Relaxed structures: P21 HfZrO4(001) [ferroelectric hafnia (100)] on I41/a CaWO4(001)

1 cell of HfZrO4(001) on 1 of CaWO4(001), with [010] along [100]; the film is strained by +3.6% and +3.2% in the plane and −2.1% along its normal. The learned potential PET-MAD placed the film on the substrate, for up to three pairs of terminations. DFT then relaxed up to 6 Å on each side of the interface, with the rest of the substrate held and the rest of the film rigid, and the same atoms of each slab alone.

The interface (7 Ca, 8 Hf, 60 O, 7 W and 8 Zr atoms), relaxed in r2SCAN+rVV10:
90
Lattice="5.2217 0 0 0 5.2217 0 0 0 53.76" pbc="T T F"
O 4.329 1.166 7.058
O 0.888 4.069 7.058
W 5.217 0.004 8.043
Ca 2.607 2.612 8.066
O 1.287 0.911 8.944
O 3.929 4.314 8.942
O 3.968 1.751 9.856
O 1.252 3.473 9.858
Ca 2.609 0.001 10.797
W 5.221 2.611 10.805
O 0.816 1.363 11.784
O 4.404 3.86 11.784
O 3.429 1.351 12.669
O 1.793 3.87 12.669
Ca 0 0 13.647
W 2.611 2.611 13.647
O 1.351 1.793 14.625
O 3.87 3.429 14.625
O 3.87 0.818 15.484
O 1.351 4.404 15.484
W 2.611 0 16.462
Ca 0 2.611 16.462
O 1.793 1.26 17.44
O 3.429 3.962 17.44
O 4.404 1.26 18.299
O 0.818 3.962 18.299
W 0 0 19.276
Ca 2.611 2.611 19.276
O 1.26 0.818 20.254
O 3.962 4.404 20.254
O 3.929 1.8 21.113
O 1.302 3.421 21.131
Ca 2.608 0.007 22.129
W 5.215 2.619 22.056
O 0.746 1.342 23.046
O 4.468 3.919 23.015
O 3.32 1.43 24.021
O 1.882 3.77 24.157
Ca 0.011 0.03 24.852
W 2.674 2.58 25.219
O 4.147 3.52 25.835
O 1.366 1.486 26.048
O 3.919 1.195 26.593
O 1.627 3.856 26.834
Hf 0.017 2.547 27.491
Hf 2.687 0.067 27.795
O 4.393 4.21 28.388
O 1.381 1.473 28.723
O 4.02 1.483 29.106
O 1.855 4.248 29.511
Zr 0.065 0.089 30.085
Zr 2.698 2.575 30.37
O 4.51 3.595 30.955
O 1.4 1.176 31.389
O 4.016 1.146 31.65
O 1.904 3.62 32.108
Hf 0.078 2.555 32.646
Hf 2.687 0.112 32.962
O 4.507 4.275 33.501
O 1.39 1.524 33.982
O 4 1.513 34.17
O 1.913 4.31 34.666
Zr 0.066 0.108 35.217
Zr 2.68 2.574 35.525
O 4.538 3.595 36.077
O 1.395 1.169 36.572
O 4.007 1.157 36.761
O 1.904 3.622 37.245
Hf 0.078 2.556 37.783
Hf 2.687 0.113 38.099
O 4.507 4.276 38.637
O 1.39 1.525 39.119
O 4 1.514 39.307
O 1.913 4.311 39.803
Zr 0.066 0.11 40.354
Zr 2.68 2.575 40.662
O 4.538 3.596 41.214
O 1.409 1.179 41.638
O 4.004 1.18 42.009
O 1.843 3.661 42.364
Hf 0.108 2.601 42.943
Hf 2.674 0.099 43.253
O 4.344 4.14 43.84
O 1.371 1.451 44.134
O 3.933 1.364 44.738
O 1.668 4.161 44.949
Zr 0.07 0.019 45.637
Zr 2.61 2.571 45.759
O 4.078 3.911 46.512
O 1.33 1.369 46.688

The strained slab of P21 HfZrO4(001) [ferroelectric hafnia (100)] alone (8 Hf, 32 O and 8 Zr atoms), relaxed in r2SCAN+rVV10:
48
Lattice="5.2217 0 0 0 5.2217 0 0 0 33.6" pbc="T T F"
O 3.365 0.64 6.753
O 0.814 3.299 6.934
Hf 4.615 1.9 7.611
Hf 2.089 4.562 7.747
O 0.877 0.841 8.505
O 3.575 3.374 8.483
O 3.714 1.003 9.382
O 1.425 3.874 9.65
Zr 0.051 0.059 10.335
Zr 2.788 2.578 10.454
O 4.426 3.583 11.124
O 1.397 1.174 11.454
O 4.032 1.164 11.869
O 1.913 3.618 12.269
Hf 0.086 2.552 12.807
Hf 2.696 0.109 13.123
O 4.515 4.272 13.662
O 1.399 1.521 14.143
O 4.009 1.51 14.331
O 1.922 4.307 14.828
Zr 0.075 0.106 15.379
Zr 2.689 2.571 15.686
O 4.547 3.592 16.238
O 1.404 1.167 16.734
O 4.016 1.154 16.922
O 1.913 3.619 17.406
Hf 0.086 2.553 17.944
Hf 2.696 0.111 18.26
O 4.515 4.274 18.799
O 1.399 1.522 19.28
O 4.009 1.512 19.468
O 1.922 4.308 19.965
Zr 0.075 0.107 20.515
Zr 2.689 2.572 20.823
O 4.547 3.594 21.375
O 1.417 1.176 21.799
O 4.013 1.177 22.17
O 1.852 3.658 22.525
Hf 0.117 2.598 23.105
Hf 2.683 0.096 23.414
O 4.353 4.137 24.001
O 1.379 1.448 24.295
O 3.942 1.361 24.899
O 1.676 4.159 25.11
Zr 0.079 0.016 25.798
Zr 2.619 2.569 25.921
O 4.086 3.908 26.673
O 1.339 1.366 26.849

The interface (7 Ca, 8 Hf, 60 O, 7 W and 8 Zr atoms), relaxed in r2SCAN+rVV10:
90
Lattice="5.2217 0 0 0 5.2217 0 0 0 53.76" pbc="T T F"
O 4.329 1.166 7.013
O 0.888 4.069 7.013
W 5.217 0.004 7.998
Ca 2.607 2.612 8.022
O 1.287 0.911 8.9
O 3.929 4.314 8.897
O 3.968 1.751 9.811
O 1.252 3.473 9.814
Ca 2.609 0.001 10.752
W 5.221 2.611 10.76
O 0.816 1.363 11.739
O 4.404 3.86 11.739
O 3.429 1.351 12.625
O 1.793 3.87 12.625
Ca 0 0 13.602
W 2.611 2.611 13.602
O 1.351 1.793 14.58
O 3.87 3.429 14.58
O 3.87 0.818 15.439
O 1.351 4.404 15.439
W 2.611 0 16.417
Ca 0 2.611 16.417
O 1.793 1.26 17.395
O 3.429 3.962 17.395
O 4.404 1.26 18.254
O 0.818 3.962 18.254
W 0 0 19.232
Ca 2.611 2.611 19.232
O 1.26 0.818 20.209
O 3.962 4.404 20.209
O 3.934 1.801 21.088
O 1.279 3.421 21.076
W 0.007 2.602 22.035
Ca 2.62 0.003 22.069
O 0.775 1.309 22.991
O 4.457 3.876 23.023
O 1.866 3.806 23.923
O 3.404 1.433 24.035
Ca 5.205 5.142 24.88
W 2.567 2.63 25.05
O 1.29 1.542 25.759
O 3.914 3.476 26.011
O 1.395 3.88 26.56
O 4.064 0.903 26.793
Zr 0.174 2.426 27.487
Zr 2.829 4.872 27.739
O 1.451 1.07 28.365
O 3.877 3.326 28.715
O 1.188 3.471 29.14
O 3.784 0.602 29.483
Hf 2.299 1.964 30.096
Hf 4.95 4.398 30.386
O 1.403 0.347 30.976
O 3.637 3.011 31.364
O 1.02 3.055 31.653
O 4.139 0.239 32.105
Zr 2.292 4.441 32.656
Zr 4.906 1.975 32.964
O 1.543 0.954 33.515
O 3.622 3.38 34.011
O 1.012 3.392 34.199
O 4.13 0.928 34.683
Hf 2.304 1.993 35.222
Hf 4.913 4.436 35.537
O 1.511 0.273 36.076
O 3.617 3.024 36.557
O 1.005 3.035 36.745
O 4.139 0.238 37.242
Zr 2.292 4.44 37.793
Zr 4.906 1.974 38.1
O 1.543 0.953 38.652
O 3.622 3.379 39.148
O 1.012 3.391 39.336
O 4.13 0.926 39.82
Hf 2.304 1.992 40.358
Hf 4.913 4.435 40.674
O 1.511 0.272 41.213
O 3.636 3.049 41.61
O 1.004 3.046 42.027
O 4.025 0.251 42.352
Zr 2.39 4.464 43.02
Zr 4.876 1.94 43.151
O 1.017 0.515 43.843
O 3.326 2.897 44.093
O 3.183 0.042 45.005
O 0.478 2.71 44.991
Hf 1.687 1.213 45.749
Hf 4.221 3.786 45.874
O 0.411 5.165 46.575
O 2.961 2.519 46.728

The strained slab of P21 HfZrO4(001) [ferroelectric hafnia (100)] alone (8 Hf, 32 O and 8 Zr atoms), relaxed in r2SCAN+rVV10:
48
Lattice="5.2217 0 0 0 5.2217 0 0 0 33.6" pbc="T T F"
O 1.645 3.798 6.75
O 4.271 1.083 6.869
Zr 0.386 2.546 7.622
Zr 2.999 5.069 7.725
O 1.577 1.116 8.418
O 4.075 3.538 8.624
O 1.253 3.426 9.375
O 3.85 0.686 9.609
Hf 2.307 1.915 10.271
Hf 4.963 4.405 10.472
O 1.389 0.339 11.101
O 3.643 3.031 11.431
O 1.016 3.055 11.823
O 4.134 0.238 12.234
Zr 2.287 4.439 12.784
Zr 4.901 1.974 13.092
O 1.538 0.953 13.644
O 3.616 3.378 14.14
O 1.006 3.391 14.328
O 4.125 0.926 14.812
Hf 2.299 1.992 15.35
Hf 4.908 4.435 15.666
O 1.506 0.272 16.205
O 3.611 3.023 16.686
O 0.999 3.033 16.874
O 4.134 0.237 17.371
Zr 2.287 4.438 17.921
Zr 4.901 1.973 18.229
O 1.538 0.952 18.781
O 3.616 3.377 19.276
O 1.006 3.39 19.465
O 4.125 0.925 19.949
Hf 2.299 1.991 20.487
Hf 4.908 4.434 20.803
O 1.506 0.271 21.341
O 3.631 3.048 21.738
O 0.998 3.044 22.156
O 4.02 0.25 22.481
Zr 2.385 4.463 23.149
Zr 4.87 1.939 23.279
O 1.012 0.514 23.972
O 3.321 2.896 24.222
O 3.177 0.041 25.134
O 0.472 2.709 25.12
Hf 1.681 1.212 25.878
Hf 4.216 3.785 26.003
O 0.406 5.164 26.704
O 2.956 2.517 26.856
